Relaxed structures from a DFT study of the reaction In* + NbF5(g) → [1 Nb in In's place, with 2 F adsorbed]* + InF3(g) at a top In atom (originally bonded to 5 O) on bare bixbyite In2O3(111)

They can include metastable forms and reference structures, such as a clean host or a free molecule. Learned potentials proposed many of the starting structures, and made any amorphous part.

A slab (F2In47NbO72), relaxed in r2SCAN+rVV10 with the first 40 atoms held:
122
Lattice="14.3236 0 0 -7.1618 12.4046 0 0 0 27.5" pbc="T T F"
O -0.072 6.263 6
O 1.769 9.211 6
O -1.705 9.331 6
O 3.417 6.011 6.369
O -3.668 6.436 6.37
O 0.243 12.359 6.369
O 10.505 0.03 6.508
O 8.788 2.981 6.468
O 1.933 3.287 6.508
O 5.347 3.3 6.468
O 7.343 6.12 6.468
O 9.039 9.083 6.508
In -0.003 8.268 6.784
In 6.966 1.944 6.857
In 9.152 5.06 6.857
In 5.36 5.396 6.857
In -1.804 5.543 6.966
In 3.259 8.071 6.965
In -1.463 11.191 6.966
In 10.611 2.016 7.104
In 3.6 2.203 7.105
In 1.517 5.307 7.093
In 7.267 8.181 7.105
In -3.327 8.433 7.094
In 1.802 11.065 7.093
In 0.326 2.225 7.333
In -5.4 11.005 7.333
In 5.066 11.575 7.333
O 1.904 0.682 7.372
O 12.775 1.308 7.37
O 6.798 10.41 7.373
O 5.116 0.781 7.595
O 11.085 4.04 7.595
O 5.277 7.579 7.595
O -0.346 4.232 7.854
O 3.665 9.989 7.854
O -3.326 10.585 7.854
O 1.596 7.308 8.069
O -1.633 7.364 8.07
O 0.03 10.133 8.069
O 8.811 5.201 8.939
O 7.192 2.217 8.961
O 5.464 5.026 8.973
O 10.521 1.832 9.225
O 3.55 2.376 9.246
O 7.468 8.203 9.244
O 1.891 4.871 9.321
O 1.981 11.649 9.335
O -3.928 8.305 9.357
O 0.306 1.974 9.491
O -5.597 11.175 9.488
O 5.285 11.682 9.473
In 5.387 1.203 9.745
In 10.549 4.008 9.743
In 5.558 7.142 9.79
In 6.856 10.228 9.845
In 2.053 0.868 9.906
In 12.562 1.341 9.903
In 7.202 4.167 9.929
In -0.026 4.131 9.973
In -3.594 10.334 9.971
In 3.578 10.358 9.984
In 8.714 1.158 10.138
In 3.755 4.313 10.077
In 1.71 6.922 10.119
In -2.056 7.451 10.113
In 0.315 10.445 10.119
In 8.963 7 10.187
O -0.346 6.268 10.466
O 1.909 9.004 10.453
O -1.589 9.536 10.458
O -1.946 3.389 10.601
O 5.184 9.049 10.594
O -3.25 12.369 10.587
O 10.837 5.901 10.707
O 3.767 6.426 10.738
O 6.865 0.046 10.757
O 8.873 3.31 10.953
O 7.069 6.066 10.999
O 5.637 3.022 11.085
O 7.137 10.556 11.899
O 12.681 0.942 11.959
O 1.793 1.057 11.999
O 3.41 4.039 12.122
O 0.336 4.06 12.074
O -3.825 10.103 12.107
O 3.486 10.669 12.121
O 9.097 0.858 12.182
O 9.191 7.512 12.336
O 1.484 6.975 12.473
O 0.362 10.164 12.483
In -0.359 6.03 12.619
O -1.925 7.592 12.581
In 2.132 9.066 12.611
In -1.754 9.68 12.597
In 10.72 6.098 12.836
In -3.77 12.249 12.842
In -1.535 2.934 12.894
In 3.449 6.066 12.928
In 5.336 9.584 12.872
In 9.053 2.907 13.032
Nb 5.319 3.157 12.96
In 8.624 9.507 12.991
In 0.182 12.312 12.961
In 1.815 2.941 13.111
In 7.364 6.33 13.072
In -0.005 0.036 13.191
In 10.928 0.133 13.191
O 6.949 2.287 13.431
O -1.97 4.966 13.424
O 5.544 5.012 13.43
O 3.832 8.094 13.377
O -1.791 11.64 13.386
O 8.967 4.991 13.472
O 4.008 1.982 13.567
O 6.915 8.291 13.586
O 10.907 2.245 13.682
O -5.422 11.388 13.93
O 0.102 2.039 13.969
O 5.406 11.426 13.975
F 2.293 4.797 14.282
F 1.798 11.936 14.339

A slab (F2In47NbO72), relaxed in r2SCAN+rVV10 with the first 40 atoms held:
122
Lattice="14.3236 0 0 -7.1618 12.4046 0 0 0 27.5" pbc="T T F"
O -0.072 6.263 6
O 1.769 9.211 6
O -1.705 9.331 6
O 3.417 6.011 6.369
O -3.668 6.436 6.37
O 0.243 12.359 6.369
O 10.505 0.03 6.508
O 8.788 2.981 6.468
O 1.933 3.287 6.508
O 5.347 3.3 6.468
O 7.343 6.12 6.468
O 9.039 9.083 6.508
In -0.003 8.268 6.784
In 6.966 1.944 6.857
In 9.152 5.06 6.857
In 5.36 5.396 6.857
In -1.804 5.543 6.966
In 3.259 8.071 6.965
In -1.463 11.191 6.966
In 10.611 2.016 7.104
In 3.6 2.203 7.105
In 1.517 5.307 7.093
In 7.267 8.181 7.105
In -3.327 8.433 7.094
In 1.802 11.065 7.093
In 0.326 2.225 7.333
In -5.4 11.005 7.333
In 5.066 11.575 7.333
O 1.904 0.682 7.372
O 12.775 1.308 7.37
O 6.798 10.41 7.373
O 5.116 0.781 7.595
O 11.085 4.04 7.595
O 5.277 7.579 7.595
O -0.346 4.232 7.854
O 3.665 9.989 7.854
O -3.326 10.585 7.854
O 1.596 7.308 8.069
O -1.633 7.364 8.07
O 0.03 10.133 8.069
O 7.206 2.2 8.968
O 5.474 5.022 8.968
O 8.812 5.153 8.954
O 10.516 1.808 9.24
O 3.544 2.403 9.23
O 7.471 8.191 9.246
O 1.901 4.876 9.305
O -3.916 8.295 9.337
O 1.97 11.632 9.396
O 0.321 1.984 9.475
O -5.606 11.192 9.472
O 5.295 11.666 9.482
In 5.374 1.242 9.716
In 12.59 1.341 9.842
In 10.551 3.99 9.759
In 5.575 7.137 9.79
In 2.061 0.872 9.882
In 7.204 4.143 9.942
In 6.891 10.22 9.916
In -3.58 10.346 9.947
In -0.013 4.135 9.961
In 3.585 10.335 9.989
In 3.759 4.333 10.063
In 1.712 6.923 10.117
In -2.048 7.454 10.127
In 0.272 10.407 10.137
In 8.723 1.126 10.206
In 8.976 6.989 10.178
O -0.322 6.252 10.436
O 1.881 9.012 10.481
O -1.606 9.551 10.545
O 3.924 0.007 10.557
O -1.931 3.369 10.587
O 5.194 9.043 10.615
O 6.849 0.054 10.72
O 10.835 5.87 10.705
O 3.77 6.443 10.73
O 8.867 3.193 10.988
O 7.058 6.031 11.003
O 5.63 3.026 11.087
O 12.767 0.936 11.898
O 1.77 1.075 11.969
O -3.927 10.195 11.985
O 7.202 10.48 11.973
O 0.351 4.057 12.063
O 3.405 4.059 12.104
O 3.489 10.674 12.131
O 9.167 7.47 12.281
O 8.993 0.708 12.446
O -1.898 7.524 12.435
O 1.489 6.977 12.474
In -0.351 6.022 12.597
In 2.1 9.076 12.625
O 0.311 10.181 12.645
In -2.003 9.585 12.77
In -3.838 12.258 12.811
In -0.082 12.325 12.831
In -1.495 2.958 12.859
In 3.452 6.086 12.924
In 10.73 6.145 12.86
In 5.404 9.544 12.898
In 11.097 0.161 13.011
Nb 5.275 3.186 12.958
In 1.82 2.942 13.117
In 9.021 2.886 13.08
In 7.388 6.329 13.072
In 0.048 0.007 13.192
In 8.782 9.442 13.18
O 6.891 2.273 13.438
O -1.965 4.965 13.423
O 5.522 5.025 13.438
O 3.829 8.119 13.376
O -1.918 11.621 13.419
O 8.973 4.962 13.477
O 3.962 2.016 13.569
O 10.93 2.22 13.573
O 6.966 8.263 13.677
O 0.101 2.034 13.956
O -5.41 11.426 13.98
O 5.426 11.429 13.961
F -3.585 8.854 14.195
F 2.304 4.802 14.275

A slab (F2In47NbO72), relaxed in r2SCAN+rVV10 with the first 40 atoms held:
122
Lattice="14.3236 0 0 -7.1618 12.4046 0 0 0 27.5" pbc="T T F"
O -0.072 6.263 6
O 1.769 9.211 6
O -1.705 9.331 6
O 3.417 6.011 6.369
O -3.668 6.436 6.37
O 0.243 12.359 6.369
O 10.505 0.03 6.508
O 8.788 2.981 6.468
O 1.933 3.287 6.508
O 5.347 3.3 6.468
O 7.343 6.12 6.468
O 9.039 9.083 6.508
In -0.003 8.268 6.784
In 6.966 1.944 6.857
In 9.152 5.06 6.857
In 5.36 5.396 6.857
In -1.804 5.543 6.966
In 3.259 8.071 6.965
In -1.463 11.191 6.966
In 10.611 2.016 7.104
In 3.6 2.203 7.105
In 1.517 5.307 7.093
In 7.267 8.181 7.105
In -3.327 8.433 7.094
In 1.802 11.065 7.093
In 0.326 2.225 7.333
In -5.4 11.005 7.333
In 5.066 11.575 7.333
O 1.904 0.682 7.372
O 12.775 1.308 7.37
O 6.798 10.41 7.373
O 5.116 0.781 7.595
O 11.085 4.04 7.595
O 5.277 7.579 7.595
O -0.346 4.232 7.854
O 3.665 9.989 7.854
O -3.326 10.585 7.854
O 1.596 7.308 8.069
O -1.633 7.364 8.07
O 0.03 10.133 8.069
O 7.206 2.219 8.949
O 8.796 5.162 8.935
O 5.474 5.007 8.955
O 10.524 1.815 9.235
O 3.536 2.38 9.242
O 7.466 8.197 9.244
O 1.895 4.871 9.308
O -3.933 8.302 9.354
O 1.987 11.656 9.371
O 0.332 1.995 9.487
O -5.588 11.167 9.493
O 5.275 11.682 9.477
In 5.357 1.239 9.705
In 10.543 3.981 9.735
In 12.6 1.358 9.842
In 5.573 7.136 9.78
In 6.855 10.232 9.85
In 2.053 0.855 9.911
In 7.2 4.144 9.921
In -0.028 4.176 9.993
In -3.561 10.319 9.998
In 3.565 10.327 10.005
In 3.758 4.325 10.053
In 1.721 6.912 10.116
In -2.076 7.442 10.12
In 0.321 10.449 10.118
In 8.724 1.151 10.177
In 8.958 6.982 10.173
O -0.351 6.286 10.476
O 1.895 8.996 10.48
O -1.558 9.546 10.495
O -1.937 3.387 10.585
O 5.185 9.047 10.599
O -3.24 12.37 10.592
O 6.843 0.118 10.686
O 10.782 5.849 10.677
O 3.817 6.411 10.72
O 8.865 3.219 10.97
O 7.068 6.034 10.987
O 5.641 3.017 11.08
O 12.779 0.97 11.897
O 7.137 10.549 11.901
O 1.8 1.046 12.008
O 3.42 4.016 12.095
O 0.33 4.117 12.101
O -3.797 10.066 12.13
O 3.463 10.665 12.151
O 1.578 6.866 12.33
O 9.144 7.476 12.326
O 9.029 0.761 12.4
O -2.105 7.546 12.369
O 0.423 10.399 12.383
In -0.367 6.194 12.683
In 1.988 9.005 12.664
In -1.629 9.572 12.679
In 7.08 0.049 12.796
In 10.694 6.058 12.803
In -3.79 12.185 12.832
In -1.475 3.01 12.863
Nb 5.269 3.177 12.941
In 3.482 6.074 12.915
In 5.302 9.571 12.872
In 11.101 0.182 12.985
In 8.624 9.481 12.97
In 9.041 2.892 13.057
In 1.807 2.962 13.098
In 7.347 6.328 13.058
In 0.043 0.039 13.188
O 6.907 2.266 13.421
O -1.95 5.019 13.444
O 5.521 5.027 13.432
O 3.768 8.122 13.397
O -1.843 11.577 13.436
O 8.939 4.959 13.472
O 4.015 1.966 13.557
O 10.953 2.255 13.569
O 6.884 8.284 13.578
F -0.07 8.281 13.822
O -5.427 11.354 13.942
O 5.429 11.451 13.948
O 0.11 2.046 13.963
F 2.376 4.77 14.284

A slab (F2In47NbO72), relaxed in r2SCAN+rVV10 with the first 40 atoms held:
122
Lattice="14.3236 0 0 -7.1618 12.4046 0 0 0 27.5" pbc="T T F"
O -0.072 6.263 6
O 1.769 9.211 6
O -1.705 9.331 6
O 3.417 6.011 6.369
O -3.668 6.436 6.37
O 0.243 12.359 6.369
O 10.505 0.03 6.508
O 8.788 2.981 6.468
O 1.933 3.287 6.508
O 5.347 3.3 6.468
O 7.343 6.12 6.468
O 9.039 9.083 6.508
In -0.003 8.268 6.784
In 6.966 1.944 6.857
In 9.152 5.06 6.857
In 5.36 5.396 6.857
In -1.804 5.543 6.966
In 3.259 8.071 6.965
In -1.463 11.191 6.966
In 10.611 2.016 7.104
In 3.6 2.203 7.105
In 1.517 5.307 7.093
In 7.267 8.181 7.105
In -3.327 8.433 7.094
In 1.802 11.065 7.093
In 0.326 2.225 7.333
In -5.4 11.005 7.333
In 5.066 11.575 7.333
O 1.904 0.682 7.372
O 12.775 1.308 7.37
O 6.798 10.41 7.373
O 5.116 0.781 7.595
O 11.085 4.04 7.595
O 5.277 7.579 7.595
O -0.346 4.232 7.854
O 3.665 9.989 7.854
O -3.326 10.585 7.854
O 1.596 7.308 8.069
O -1.633 7.364 8.07
O 0.03 10.133 8.069
O 8.802 5.177 8.938
O 7.164 2.229 8.98
O 5.441 5.042 8.972
O 10.507 1.828 9.226
O 7.485 8.222 9.228
O 3.511 2.385 9.261
O -3.916 8.292 9.343
O 1.97 11.645 9.345
O 1.928 4.852 9.39
O 0.294 1.976 9.479
O -5.599 11.14 9.47
O 5.28 11.683 9.47
In 10.529 4.004 9.74
In 2.043 0.826 9.816
In 5.362 1.272 9.806
In 5.59 7.139 9.753
In 6.846 10.223 9.829
In 12.552 1.345 9.896
In -0.023 4.128 9.971
In 7.149 4.169 9.981
In -3.584 10.318 9.956
In 3.571 10.354 9.98
In 8.693 1.164 10.14
In 1.73 6.91 10.115
In -2.046 7.441 10.109
In 0.307 10.449 10.121
In 3.792 4.279 10.215
In 8.976 6.99 10.164
O -0.315 6.277 10.482
O 1.904 8.981 10.473
O -1.585 9.52 10.457
O -1.95 3.396 10.592
O 5.174 9.035 10.586
O -3.261 12.355 10.557
O 10.854 5.896 10.702
O 3.795 6.431 10.719
O 6.843 0.056 10.761
O 8.856 3.311 10.956
O 7.115 6.112 10.952
O 5.497 3.16 11.128
O 1.665 0.915 11.882
O 7.126 10.551 11.881
O 12.645 0.946 11.952
O 0.337 4.039 12.078
O -3.828 10.069 12.082
O 3.476 10.691 12.1
O 9.065 0.87 12.192
O 9.215 7.509 12.33
O 3.276 4.193 12.455
O 0.352 10.17 12.462
In -0.333 6.034 12.618
O 1.546 6.947 12.583
O -1.906 7.577 12.587
In 2.114 9.1 12.629
In -1.754 9.658 12.599
In 10.736 6.087 12.832
In 3.673 6.251 12.839
In -3.787 12.187 12.775
In 1.781 2.743 12.926
In -1.556 2.929 12.886
In 5.347 9.626 12.857
In 9.024 2.918 13.03
In 7.392 6.351 13.039
In 8.62 9.494 12.981
In 0.141 12.323 12.953
In 14.29 0.002 13.163
In 10.898 0.146 13.182
O 3.904 1.849 13.236
Nb 5.232 3.201 13.207
O 5.572 5.2 13.19
O 6.892 2.303 13.382
O -1.943 4.963 13.425
O 3.838 8.215 13.438
O -1.804 11.599 13.394
O 8.983 4.994 13.468
O 6.916 8.309 13.567
O 10.886 2.255 13.681
O 0.106 2.01 13.941
O -5.43 11.374 13.908
O 5.383 11.447 13.973
F 1.766 11.911 14.321
F 4.842 3.528 15.042
